Relaxed structures: P42/mnm ZnF2(100) on Ia-3 La2O3(110)

6 cells of ZnF2(100) on 1 of La2O3(110), with [001] along [1-1-1]; the film is strained by +4.5% and −1.2% in the plane and −2.2% along its normal. The learned potential PET-MAD placed the film on the substrate, for up to three pairs of terminations. DFT then relaxed up to 6 Å on each side of the interface, with the rest of the substrate held and the rest of the film rigid, and the same atoms of each slab alone.

The interface (96 F, 40 La, 60 O and 48 Zn atoms), relaxed in r2SCAN+rVV10:
244
Lattice="9.8162 0 0 -3.2721 9.2548 0 0 0 51.2" pbc="T T F"
La 1.867 5.608 6.81
O 5.573 0.933 6.861
O 5.866 8.563 6.906
La 4.71 3.201 7.05
O 4.21 5.542 6.993
La -1.835 7.83 7.017
O -0.43 5.976 7.101
La 7.859 1.274 7.212
O 2.182 3.456 7.213
O 6.941 3.511 7.308
O -0.828 9.176 8.525
La 4.751 7.072 8.608
O 2.235 6.875 8.69
O -0.577 2.401 8.835
La -1.573 4.601 8.831
O 7.155 6.83 8.931
La 1.604 9.248 8.882
La 1.767 2.192 9.143
O 7.274 0.117 9.178
O 4.268 2.349 9.163
O 4.337 5.976 10.743
La -1.453 7.955 10.721
O 7.106 3.474 10.754
La 8.341 1.429 10.919
O -0.543 5.659 10.864
La 1.822 6.041 10.92
O 2.224 3.686 10.992
O 0.886 0.883 11.071
La 4.739 3.617 11.129
O 0.866 8.359 11.056
O 4.167 9.246 12.601
La 7.994 4.759 12.672
O -2.488 7.166 12.69
O 4.056 2.019 12.811
La 1.636 2.314 12.901
La 4.908 6.941 12.901
O -0.784 2.609 12.99
O 2.488 6.716 13.111
La 1.822 9.123 13.129
O 5.649 4.636 13.201
La 8.367 1.025 14.676
O 2.377 3.726 14.747
O 1.041 0.953 14.836
O -0.895 5.52 14.762
La 4.722 3.207 14.904
La -1.823 7.834 14.904
O 5.503 7.937 15.047
O 0.551 8.241 14.972
O 5.993 1.169 15.062
La 1.45 5.916 15.133
O 5.76 4.558 16.608
O 8.775 2.271 16.698
La 1.45 2.446 16.68
O 2.721 7.071 16.819
La 4.908 0 16.908
La -1.636 4.627 16.908
O 3.823 2.184 16.998
La 5.095 6.809 17.137
O -2.231 6.984 17.119
O 0.784 4.697 17.208
La 5.095 3.339 18.683
O 5.993 1.014 18.844
O 1.041 1.318 18.769
O 0.551 8.085 18.754
La 8.367 1.421 18.912
La 1.822 6.048 18.912
O 5.503 8.302 18.98
O 7.439 3.735 19.055
O 4.167 5.529 19.069
La -1.823 8.23 19.14
O 0.91 4.617 20.616
La 4.711 0.121 20.717
O 4.096 2.562 20.757
La 1.669 2.312 20.912
O 7.318 6.668 20.856
La 4.909 6.918 20.935
O 2.513 7.246 21.007
O 9.052 2.091 21.123
La -1.423 4.533 21.078
O -0.905 9.247 21.107
O 5.664 0.97 22.835
La 1.848 5.671 22.783
O 4.364 5.57 22.927
La -1.785 7.914 22.942
O 5.624 8.314 22.867
La 4.708 3.218 22.993
O 7.142 3.642 22.961
O -0.549 5.863 23.01
La 7.966 1.288 23.074
O 2.247 3.29 23.063
O 2.7 0.358 23.99
O 2.422 7.216 24.395
La -1.523 4.671 24.727
La 4.722 7.132 24.735
La 4.91 0.007 24.937
O -0.646 2.387 24.863
La 1.799 2.118 25.033
O 7.149 6.735 25.019
O 7.359 0.11 25.211
O 4.174 2.516 25.378
F 1.073 4.638 25.357
F 0.529 0.133 26.187
Zn 8.589 1.07 26.206
F -0.196 7.966 26.212
F 6.335 4.106 26.341
Zn -2.244 7.515 26.712
Zn 4.396 3.396 27.003
F -0.972 4.831 27.109
Zn 0.96 4.529 27.284
F 2.26 8.862 27.342
F 2.245 3.055 27.442
F 8.912 2.293 27.775
F 1.927 6.278 27.772
F 5.961 6.925 27.782
Zn 7.399 3.475 27.859
Zn 0.696 7.866 27.944
F 5.739 2.411 28.191
F 4.136 4.784 28.43
F -1.09 7.182 28.389
F 7.668 0.202 28.6
F 0.898 0.439 28.785
F 3.836 0.322 28.916
Zn 5.87 0.68 29.13
F 0.645 4.655 29.205
F 7.277 4.82 29.151
Zn 5.632 5.952 29.474
Zn 9.045 1.158 29.597
Zn 2.49 5.692 29.583
Zn 2.321 1.303 29.732
Zn -0.932 5.889 29.835
F 7.499 2.294 30.335
F 3.98 6.823 30.291
F 0.843 6.988 30.266
F 3.746 2.422 30.352
F 0.702 2.235 30.511
F 7.196 6.84 30.524
F 2.448 9.114 30.92
F 5.564 4.532 30.998
F 2.382 4.614 31.14
F -0.889 9.106 31.108
F 5.627 9.084 31.065
F -0.893 4.623 31.263
Zn 0.736 3.561 31.904
Zn 4.009 3.561 31.904
Zn 7.281 3.561 31.904
Zn -2.536 8.189 31.904
Zn 0.736 8.189 31.904
Zn 4.008 8.189 31.904
F -0.896 2.672 32.82
F 2.376 2.672 32.82
F 5.648 2.672 32.82
F -0.896 7.299 32.82
F 2.376 7.299 32.82
F 5.648 7.299 32.82
F 0.741 0.36 33.277
F 4.014 0.36 33.277
F 7.286 0.36 33.277
F 0.741 4.988 33.277
F 4.014 4.988 33.277
F 7.286 4.988 33.277
Zn 2.372 1.247 34.194
Zn 5.644 1.247 34.194
Zn 8.916 1.247 34.194
Zn -0.9 5.875 34.194
Zn 2.372 5.875 34.194
Zn 5.644 5.875 34.194
F 0.73 2.136 35.111
F 4.002 2.136 35.111
F 7.274 2.136 35.111
F 0.73 6.763 35.111
F 4.002 6.763 35.111
F 7.274 6.763 35.111
F -0.905 4.448 35.566
F 2.367 4.448 35.566
F 5.639 4.448 35.566
F -0.905 9.076 35.566
F 2.367 9.076 35.566
F 5.639 9.076 35.566
Zn 0.736 3.561 36.485
Zn 4.009 3.561 36.485
Zn 7.281 3.561 36.485
Zn -2.536 8.189 36.485
Zn 0.736 8.189 36.485
Zn 4.008 8.189 36.485
F -0.896 2.672 37.401
F 2.376 2.672 37.401
F 5.648 2.672 37.401
F -0.896 7.299 37.401
F 2.376 7.299 37.401
F 5.648 7.299 37.401
F 0.741 0.36 37.857
F 4.014 0.36 37.857
F 7.286 0.36 37.857
F 0.741 4.988 37.857
F 4.014 4.988 37.857
F 7.286 4.988 37.857
Zn 2.372 1.247 38.775
Zn 5.644 1.247 38.775
Zn 8.916 1.247 38.775
Zn -0.9 5.875 38.775
Zn 2.372 5.875 38.775
Zn 5.644 5.875 38.775
F 0.736 2.15 39.672
F 4.008 2.15 39.672
F 7.28 2.15 39.672
F 0.736 6.778 39.672
F 4.008 6.778 39.672
F 7.28 6.778 39.672
F -0.897 4.463 40.168
F 2.375 4.463 40.168
F 5.647 4.463 40.168
F -0.897 9.09 40.168
F 2.375 9.09 40.168
F 5.647 9.09 40.168
Zn 0.737 3.556 41.07
Zn 4.01 3.556 41.07
Zn 7.282 3.556 41.07
Zn -2.535 8.183 41.07
Zn 0.737 8.183 41.07
Zn 4.01 8.183 41.07
F -0.901 2.627 41.955
F 2.371 2.627 41.955
F 5.643 2.627 41.955
F -0.901 7.254 41.955
F 2.371 7.254 41.955
F 5.643 7.254 41.955
F 0.742 0.256 42.52
F 4.014 0.256 42.52
F 7.286 0.256 42.52
F 0.742 4.883 42.52
F 4.014 4.883 42.52
F 7.286 4.883 42.52
Zn 2.358 1.298 43.416
Zn 5.63 1.298 43.416
Zn 8.902 1.298 43.416
Zn -0.914 5.926 43.416
Zn 2.358 5.926 43.416
Zn 5.631 5.926 43.416
F 0.718 1.84 44.353
F 3.99 1.84 44.353
F 7.263 1.84 44.353
F 0.718 6.467 44.353
F 3.99 6.467 44.353
F 7.263 6.467 44.353

The strained slab of P42/mnm ZnF2(100) alone (96 F and 48 Zn atoms), relaxed in r2SCAN+rVV10:
144
Lattice="9.8162 0 0 -3.2721 9.2548 0 0 0 32" pbc="T T F"
F -0.752 4.134 7.001
F 2.52 4.133 7.001
F 5.792 4.134 7.001
F -0.752 8.759 7
F 2.52 8.761 7
F 5.793 8.759 7
Zn 0.865 3.602 7.935
Zn 4.137 3.602 7.936
Zn 7.409 3.603 7.935
Zn -2.407 8.228 7.935
Zn 0.865 8.229 7.934
Zn 4.137 8.228 7.935
F -0.871 2.524 8.818
F 2.401 2.523 8.817
F 5.674 2.523 8.817
F -0.87 7.152 8.818
F 2.401 7.151 8.818
F 5.675 7.151 8.818
F 0.793 0.281 9.399
F 4.066 0.282 9.399
F 7.336 0.281 9.399
F 0.792 4.91 9.399
F 4.064 4.909 9.399
F 7.336 4.909 9.401
Zn 2.424 1.22 10.282
Zn 5.696 1.22 10.282
Zn 8.968 1.22 10.281
Zn -0.849 5.848 10.282
Zn 2.423 5.848 10.282
Zn 5.695 5.847 10.282
F 0.784 2.124 11.176
F 4.056 2.124 11.177
F 7.328 2.125 11.176
F 0.783 6.751 11.177
F 4.055 6.751 11.178
F 7.327 6.752 11.177
F -0.85 4.435 11.663
F 2.422 4.436 11.665
F 5.694 4.433 11.663
F -0.85 9.061 11.664
F 2.422 9.061 11.663
F 5.695 9.061 11.663
Zn 0.785 3.535 12.564
Zn 4.058 3.535 12.564
Zn 7.33 3.535 12.564
Zn -2.487 8.162 12.564
Zn 0.785 8.162 12.564
Zn 4.058 8.162 12.564
F -0.847 2.645 13.48
F 2.425 2.645 13.48
F 5.697 2.645 13.48
F -0.847 7.273 13.48
F 2.425 7.273 13.48
F 5.697 7.273 13.48
F 0.79 0.334 13.937
F 4.063 0.334 13.937
F 7.335 0.334 13.937
F 0.79 4.961 13.937
F 4.063 4.961 13.937
F 7.335 4.961 13.937
Zn 2.421 1.221 14.854
Zn 5.693 1.221 14.854
Zn 8.965 1.221 14.854
Zn -0.851 5.848 14.854
Zn 2.421 5.848 14.854
Zn 5.693 5.848 14.854
F 0.779 2.109 15.771
F 4.051 2.109 15.771
F 7.323 2.109 15.771
F 0.779 6.737 15.771
F 4.051 6.737 15.771
F 7.323 6.737 15.771
F -0.856 4.422 16.226
F 2.416 4.422 16.226
F 5.688 4.422 16.226
F -0.856 9.049 16.226
F 2.416 9.049 16.226
F 5.688 9.049 16.226
Zn 0.785 3.535 17.145
Zn 4.058 3.535 17.145
Zn 7.33 3.535 17.145
Zn -2.487 8.162 17.145
Zn 0.785 8.162 17.145
Zn 4.058 8.162 17.145
F -0.847 2.645 18.06
F 2.425 2.645 18.06
F 5.697 2.645 18.06
F -0.847 7.273 18.06
F 2.425 7.273 18.06
F 5.697 7.273 18.06
F 0.79 0.334 18.517
F 4.063 0.334 18.517
F 7.335 0.334 18.517
F 0.79 4.961 18.517
F 4.063 4.961 18.517
F 7.335 4.961 18.517
Zn 2.421 1.221 19.435
Zn 5.693 1.221 19.435
Zn 8.965 1.221 19.435
Zn -0.851 5.848 19.435
Zn 2.421 5.848 19.435
Zn 5.693 5.848 19.435
F 0.785 2.124 20.331
F 4.057 2.124 20.331
F 7.329 2.124 20.331
F 0.785 6.751 20.331
F 4.057 6.751 20.331
F 7.329 6.751 20.331
F -0.848 4.436 20.828
F 2.424 4.436 20.828
F 5.696 4.436 20.828
F -0.848 9.064 20.828
F 2.424 9.064 20.828
F 5.696 9.064 20.828
Zn 0.787 3.529 21.729
Zn 4.059 3.529 21.729
Zn 7.331 3.529 21.729
Zn -2.486 8.157 21.729
Zn 0.786 8.157 21.729
Zn 4.059 8.157 21.729
F -0.852 2.6 22.615
F 2.42 2.6 22.615
F 5.692 2.6 22.615
F -0.852 7.228 22.615
F 2.42 7.228 22.615
F 5.692 7.228 22.615
F 0.791 0.23 23.18
F 4.063 0.23 23.18
F 7.335 0.23 23.18
F 0.79 4.857 23.18
F 4.063 4.857 23.18
F 7.335 4.857 23.18
Zn 2.407 1.272 24.076
Zn 5.68 1.272 24.076
Zn 8.951 1.272 24.076
Zn -0.865 5.899 24.076
Zn 2.407 5.899 24.076
Zn 5.68 5.899 24.076
F 0.767 1.813 25.013
F 4.039 1.813 25.013
F 7.311 1.813 25.013
F 0.767 6.44 25.013
F 4.039 6.44 25.013
F 7.311 6.44 25.013

The interface (96 F, 40 La, 60 O and 48 Zn atoms), relaxed in r2SCAN+rVV10:
244
Lattice="9.8162 0 0 -3.2721 9.2548 0 0 0 51.2" pbc="T T F"
La 4.711 0.272 6.835
O 4.1 2.507 6.846
O 0.89 4.561 6.778
O 7.115 6.402 6.978
La 4.948 6.988 7.039
La 1.665 2.4 7.066
O 2.652 7.501 7.058
La -1.365 4.477 7.225
O -0.659 2.122 7.316
O 2.568 0.045 7.389
La 1.816 5.771 8.555
O 5.628 8.332 8.721
O 5.627 0.937 8.808
O 4.325 5.663 8.762
La -1.796 7.83 8.845
La 4.753 3.272 8.941
O 7.13 3.611 9.037
O -0.551 5.779 9.038
O 2.262 3.368 9.086
La 8.031 1.32 9.152
O -0.788 9.168 10.636
O 2.236 6.903 10.701
La 4.723 7.082 10.733
La 4.898 0.006 10.939
O -0.532 2.456 10.859
La -1.616 4.638 10.939
O 7.094 6.813 10.989
La 1.826 2.185 11.15
O 4.312 2.358 11.149
O 7.343 0.053 11.232
La -1.45 7.966 12.69
O 7.095 3.458 12.761
O 4.314 5.945 12.776
La 8.367 1.421 12.919
O -0.551 5.642 12.851
La 1.822 6.048 12.919
O 2.231 3.675 12.987
O 0.895 0.901 13.076
La 4.722 3.602 13.147
O 0.895 8.362 13.062
O 4.167 9.246 14.622
La 7.994 4.759 14.694
O -2.488 7.166 14.712
O 4.056 2.019 14.833
La 1.636 2.314 14.922
La 4.908 6.941 14.922
O -0.784 2.609 15.012
O 2.488 6.716 15.133
O 5.649 4.636 15.223
La 1.822 9.123 15.151
La 8.367 1.025 16.698
O 2.377 3.726 16.769
O -0.895 5.52 16.784
O 1.041 0.953 16.858
La 4.722 3.207 16.926
La -1.823 7.834 16.926
O 0.551 8.241 16.994
O 5.993 1.169 17.084
O 5.503 7.937 17.069
La 1.45 5.916 17.155
O 5.76 4.558 18.63
O 8.775 2.271 18.719
La 1.45 2.446 18.702
O 2.721 7.071 18.84
La 4.908 0 18.93
La -1.636 4.627 18.93
O 3.823 2.184 19.02
O -2.231 6.984 19.141
O 0.784 4.697 19.23
La 5.095 6.809 19.158
O 0.991 1.34 20.818
La 5.12 3.334 20.803
O 0.492 8.087 20.789
O 5.932 1.009 20.912
La 8.314 1.431 20.925
La 1.764 6.034 20.945
O 7.529 3.791 21.001
O 5.457 8.302 20.977
O 4.13 5.532 21.13
La -1.885 8.264 21.152
O 3.78 2.489 22.627
La 4.584 0.147 22.73
O 0.831 4.691 22.756
O 7.184 6.723 22.917
La 4.766 6.995 22.889
La 1.447 2.329 23.03
O 2.368 7.243 23.026
O 8.961 1.882 23.146
La -1.597 4.522 23.159
O 2.214 0.004 23.28
O 6.52 3.201 23.644
La 4.56 3.265 24.758
La 1.653 5.777 24.774
O 5.446 0.903 24.863
O 4.213 5.649 24.865
La -2.053 7.928 24.897
O 5.354 8.459 24.883
La 7.695 1.446 25.09
O 2.128 3.5 25.173
O -0.794 5.956 25.182
F -0.692 3.262 25.59
Zn 4.517 7.179 26.032
F 2.573 7.639 26.132
F -0.122 8.711 26.145
F 6.433 3.528 26.331
Zn 5.015 0.198 26.598
Zn -0.988 4.824 26.697
F 3.955 2.162 26.942
Zn 2.118 3.167 27.026
F -2.671 8.018 27.243
F 1.12 1.313 27.366
F 6.828 0.705 27.508
F 0.736 4.816 27.682
Zn 5.5 4.43 27.761
F 3.602 4.675 27.82
F 5.13 6.603 27.828
Zn -1.102 8.926 27.934
F 7.381 5.088 27.981
F 4.054 0.11 28.404
F 8.731 2.6 28.458
F -0.795 7.06 28.566
F 2.256 7.16 28.591
F 5.626 2.838 28.854
F 2.3 2.768 28.953
Zn 7.213 1.6 29.287
Zn 0.488 1.786 29.298
Zn 3.794 6.262 29.299
Zn 4.027 1.785 29.355
Zn 0.782 6.179 29.355
Zn 7.378 6.242 29.498
F 1.958 0.404 29.953
F 8.828 0.584 30.118
F 5.569 5.307 30.06
F 5.676 0.739 30.321
F -0.851 5.282 30.275
F 2.313 5.275 30.3
F 7.234 3.022 30.814
F -2.662 7.569 30.809
F 0.635 7.633 30.827
F 3.982 7.598 30.759
F 0.616 2.936 30.882
F 3.946 2.928 30.93
Zn -0.979 3.919 31.667
Zn 2.293 3.919 31.667
Zn 5.565 3.919 31.667
Zn -0.979 8.546 31.667
Zn 2.293 8.546 31.667
Zn 5.565 8.546 31.667
F 0.653 0.181 32.583
F 3.925 0.181 32.583
F 7.197 0.181 32.583
F 0.653 4.808 32.583
F 3.925 4.808 32.583
F 7.197 4.808 32.583
F 2.288 2.492 33.04
F 5.56 2.492 33.04
F 8.832 2.492 33.04
F -0.984 7.12 33.04
F 2.288 7.12 33.04
F 5.56 7.12 33.04
Zn 0.657 1.606 33.957
Zn 3.929 1.606 33.957
Zn 7.202 1.606 33.957
Zn 0.657 6.233 33.957
Zn 3.929 6.233 33.957
Zn 7.202 6.233 33.957
F 2.299 0.717 34.874
F 5.571 0.717 34.874
F 8.843 0.717 34.874
F -0.973 5.344 34.874
F 2.299 5.344 34.874
F 5.571 5.344 34.874
F 0.662 3.032 35.329
F 3.934 3.032 35.329
F 7.206 3.032 35.329
F -2.61 7.659 35.329
F 0.662 7.659 35.329
F 3.934 7.659 35.329
Zn -0.979 3.919 36.248
Zn 2.293 3.919 36.248
Zn 5.565 3.919 36.248
Zn -0.979 8.546 36.248
Zn 2.293 8.546 36.248
Zn 5.565 8.546 36.248
F 0.653 0.181 37.163
F 3.925 0.181 37.163
F 7.197 0.181 37.163
F 0.653 4.808 37.163
F 3.925 4.808 37.163
F 7.197 4.808 37.163
F 2.288 2.492 37.62
F 5.56 2.492 37.62
F 8.832 2.492 37.62
F -0.984 7.12 37.62
F 2.288 7.12 37.62
F 5.56 7.12 37.62
Zn 0.657 1.606 38.538
Zn 3.929 1.606 38.538
Zn 7.202 1.606 38.538
Zn 0.657 6.233 38.538
Zn 3.929 6.233 38.538
Zn 7.202 6.233 38.538
F 2.293 0.702 39.435
F 5.565 0.702 39.435
F 8.837 0.702 39.435
F -0.979 5.33 39.435
F 2.293 5.33 39.435
F 5.565 5.33 39.435
F 0.654 3.017 39.931
F 3.926 3.017 39.931
F 7.198 3.017 39.931
F -2.618 7.645 39.931
F 0.654 7.645 39.931
F 3.926 7.645 39.931
Zn -0.98 3.924 40.832
Zn 2.292 3.924 40.832
Zn 5.564 3.924 40.832
Zn -0.98 8.552 40.832
Zn 2.292 8.552 40.832
Zn 5.564 8.552 40.832
F 0.658 0.226 41.718
F 3.93 0.226 41.718
F 7.202 0.226 41.718
F 0.658 4.853 41.718
F 3.93 4.853 41.718
F 7.202 4.853 41.718
F 2.288 2.596 42.283
F 5.56 2.596 42.283
F 8.832 2.596 42.283
F -0.984 7.224 42.283
F 2.288 7.224 42.283
F 5.56 7.224 42.283
Zn 0.671 1.554 43.179
Zn 3.943 1.554 43.179
Zn 7.215 1.554 43.179
Zn 0.671 6.182 43.179
Zn 3.943 6.182 43.179
Zn 7.215 6.182 43.179
F 2.311 1.013 44.116
F 5.583 1.013 44.116
F 8.855 1.013 44.116
F -0.961 5.641 44.116
F 2.311 5.641 44.116
F 5.583 5.641 44.116
